Relaxed structures: Amm2 BaTiO3(100) on R-3m Cs2O(10-14)

2 cells of BaTiO3(100) on 1 of Cs2O(10-14), with [011] along [1-210]; the film is strained by +3.5% and −0.1% in the plane and −0.8% along its normal. The learned potential PET-MAD placed the film on the substrate, for up to three pairs of terminations. DFT then relaxed up to 6 Å on each side of the interface, with the rest of the substrate held and the rest of the film rigid, and the same atoms of each slab alone.

The interface (10 Ba, 14 Cs, 37 O and 10 Ti atoms), relaxed in r2SCAN+rVV10:
71
Lattice="4.1547 0 0 0 8.0178 0 0 0 51.2" pbc="T T F"
Cs 2.058 0.737 6.752
Cs 2.069 4.386 7.059
O 4.131 2.345 7.428
O 2.074 5.192 9.777
Cs 4.15 7.126 9.85
Cs 0.002 3.229 10.01
Cs 2.077 5.491 12.669
O 0 7.424 12.723
Cs 2.077 1.339 12.776
O 2.077 1.559 15.606
Cs 0 7.644 15.552
Cs 0 3.492 15.659
Cs 2.077 1.779 18.435
O 0 3.712 18.489
Cs 2.077 5.645 18.542
Cs 0.008 4.08 21.309
O 2.091 6.049 21.289
Cs 0.015 7.822 21.694
Cs 2.074 5.878 24.443
Cs 2.093 1.909 24.564
O 0.042 7.94 24.765
Ti 4.058 7.825 26.544
O 0.087 2.08 26.643
O 2.225 3.954 26.737
O 0.078 5.873 26.66
O 2.232 7.925 26.729
Ti 4.042 3.908 26.988
Ba 2.037 1.816 28.686
Ba 2.035 5.981 28.699
O 0.05 3.944 28.768
O 0.064 7.949 28.767
O 0.039 1.977 30.716
O 2.199 3.919 30.717
O 0.04 5.949 30.711
Ti 4.037 7.846 30.675
O 2.2 7.927 30.715
Ti 4.011 3.844 30.784
Ba 2.027 1.873 32.687
O 0.05 3.952 32.689
Ba 2.027 5.882 32.687
O 0.05 7.961 32.689
O 0.033 1.977 34.657
Ti 4.031 3.821 34.655
O 2.19 3.922 34.657
O 0.033 5.986 34.657
Ti 4.031 7.83 34.655
O 2.19 7.931 34.657
Ba 2.027 1.873 36.626
O 0.05 3.952 36.628
Ba 2.027 5.882 36.626
O 0.05 7.961 36.628
O 0.033 1.977 38.596
Ti 4.031 3.821 38.594
O 2.19 3.922 38.596
O 0.033 5.986 38.596
Ti 4.031 7.83 38.594
O 2.19 7.931 38.596
Ba 2.022 1.883 40.536
O 0.056 3.948 40.547
Ba 2.022 5.892 40.536
O 0.056 7.957 40.547
O 0.023 1.942 42.545
O 0.023 5.951 42.545
O 2.173 3.919 42.561
Ti 4.033 3.87 42.568
O 2.173 7.928 42.561
Ti 4.033 7.879 42.568
Ba 1.996 1.89 44.382
O 0.073 3.943 44.443
Ba 1.996 5.899 44.382
O 0.073 7.952 44.443

The strained slab of Amm2 BaTiO3(100) alone (10 Ba, 30 O and 10 Ti atoms), relaxed in r2SCAN+rVV10:
50
Lattice="4.1547 0 0 0 8.0178 0 0 0 30.72" pbc="T T F"
O 0.09 2.008 6.531
O 0.09 6.017 6.531
O 2.269 3.947 6.572
O 2.269 7.957 6.572
Ti 4.038 3.833 6.66
Ti 4.037 7.843 6.661
Ba 2.04 1.887 8.423
Ba 2.04 5.895 8.422
O 0.062 3.947 8.516
O 0.062 7.956 8.516
O 0.041 1.964 10.485
Ti 4.021 3.826 10.502
O 2.206 3.915 10.486
O 0.041 5.972 10.485
Ti 4.021 7.835 10.502
O 2.206 7.924 10.486
Ba 2.028 1.871 12.444
O 0.051 3.949 12.446
Ba 2.028 5.879 12.444
O 0.051 7.958 12.446
O 0.034 1.974 14.414
Ti 4.032 3.818 14.412
O 2.191 3.919 14.414
O 0.034 5.983 14.414
Ti 4.032 7.827 14.412
O 2.191 7.928 14.414
Ba 2.028 1.871 16.383
O 0.051 3.949 16.385
Ba 2.028 5.879 16.383
O 0.051 7.958 16.385
O 0.034 1.974 18.353
Ti 4.032 3.818 18.351
O 2.191 3.919 18.353
O 0.034 5.983 18.353
Ti 4.032 7.827 18.351
O 2.191 7.928 18.353
Ba 2.023 1.88 20.293
O 0.057 3.945 20.304
Ba 2.023 5.889 20.293
O 0.057 7.954 20.304
O 0.024 1.94 22.302
O 2.174 3.916 22.318
Ti 4.035 3.867 22.325
O 0.024 5.948 22.302
O 2.174 7.925 22.318
Ti 4.035 7.876 22.325
Ba 1.998 1.887 24.139
Ba 1.998 5.896 24.139
O 0.075 3.941 24.2
O 0.075 7.949 24.2

The interface (10 Ba, 14 Cs, 37 O and 10 Ti atoms), relaxed in r2SCAN+rVV10:
71
Lattice="4.1547 0 0 0 8.0178 0 0 0 51.84" pbc="T T F"
Cs 2.058 0.737 6.797
Cs 2.069 4.386 7.104
O 4.131 2.345 7.472
O 2.074 5.192 9.822
Cs 4.15 7.126 9.894
Cs 0.002 3.229 10.055
Cs 2.077 5.491 12.714
Cs 2.077 1.339 12.821
O 0 7.424 12.768
Cs 0 7.644 15.597
O 2.077 1.559 15.65
Cs 0 3.492 15.704
Cs 2.077 1.779 18.48
O 0 3.712 18.533
Cs 2.077 5.645 18.587
Cs 4.149 4.061 21.366
O 2.053 6 21.352
Cs 4.112 7.855 21.617
Cs 2.001 6.1 24.392
Cs 2.01 1.886 24.497
O 4.079 0.074 24.619
O 2.116 1.992 27.34
O 2.125 5.879 27.347
Ba 4.077 7.91 27.309
Ba 4.084 3.898 27.499
Ti 1.941 1.845 29.244
Ti 1.942 5.879 29.239
O 2.081 7.952 29.232
O 0.085 1.915 29.251
O 2.087 3.944 29.29
O 0.088 5.905 29.254
O 2.117 1.927 31.241
Ba 4.088 3.885 31.273
O 2.119 5.959 31.25
Ba 4.088 7.891 31.251
Ti 1.94 1.813 33.204
O 0.099 1.913 33.206
O 2.097 3.977 33.206
Ti 1.94 5.822 33.204
O 0.099 5.922 33.206
O 2.097 7.986 33.206
O 2.113 1.944 35.176
Ba 4.091 3.874 35.175
O 2.113 5.953 35.176
Ba 4.091 7.883 35.175
Ti 1.94 1.813 37.142
O 0.099 1.913 37.145
O 2.097 3.977 37.145
Ti 1.94 5.822 37.142
O 0.099 5.922 37.145
O 2.097 7.986 37.145
O 2.113 1.944 39.115
Ba 4.091 3.874 39.114
O 2.113 5.953 39.115
Ba 4.091 7.883 39.114
Ti 1.927 1.82 41.057
O 0.119 1.913 41.075
O 2.107 3.97 41.075
Ti 1.927 5.829 41.057
O 0.119 5.922 41.075
O 2.107 7.979 41.075
O 2.123 1.939 43.041
O 2.123 5.948 43.041
Ba 4.097 3.886 43.136
Ba 4.097 7.895 43.136
Ti 1.942 1.826 44.901
Ti 1.942 5.835 44.901
O 2.15 0.004 45.041
O 0.177 1.938 44.995
O 2.15 4.013 45.041
O 0.177 5.947 44.995

The strained slab of Amm2 BaTiO3(100) alone (10 Ba, 30 O and 10 Ti atoms), relaxed in r2SCAN+rVV10:
50
Lattice="4.1547 0 0 0 8.0178 0 0 0 30.72" pbc="T T F"
O 2.131 1.93 6.515
O 2.131 5.939 6.515
Ba 4.062 3.884 6.579
Ba 4.06 7.894 6.578
O 0.079 1.903 8.402
Ti 1.943 1.856 8.391
O 2.083 3.937 8.415
O 0.079 5.912 8.402
Ti 1.943 5.865 8.39
O 2.084 7.945 8.415
O 2.116 1.934 10.407
Ba 4.087 3.879 10.426
O 2.116 5.943 10.407
Ba 4.086 7.887 10.426
Ti 1.939 1.808 12.363
O 0.098 1.909 12.365
O 2.096 3.973 12.365
Ti 1.939 5.817 12.363
O 0.098 5.918 12.365
O 2.096 7.982 12.365
O 2.112 1.94 14.335
Ba 4.09 3.87 14.334
O 2.112 5.949 14.335
Ba 4.09 7.879 14.334
Ti 1.939 1.808 16.302
O 0.098 1.909 16.304
O 2.096 3.973 16.304
Ti 1.939 5.817 16.302
O 0.098 5.918 16.304
O 2.096 7.982 16.304
O 2.112 1.94 18.274
Ba 4.09 3.87 18.273
O 2.112 5.949 18.274
Ba 4.09 7.879 18.273
Ti 1.926 1.815 20.217
O 0.118 1.909 20.234
O 2.107 3.966 20.234
Ti 1.926 5.824 20.217
O 0.118 5.918 20.234
O 2.107 7.975 20.234
O 2.123 1.935 22.2
O 2.123 5.943 22.2
Ba 4.096 3.882 22.295
Ba 4.096 7.891 22.295
Ti 1.941 1.822 24.06
Ti 1.941 5.831 24.06
O 2.149 -0.001 24.2
O 0.176 1.934 24.154
O 2.149 4.008 24.2
O 0.176 5.943 24.154
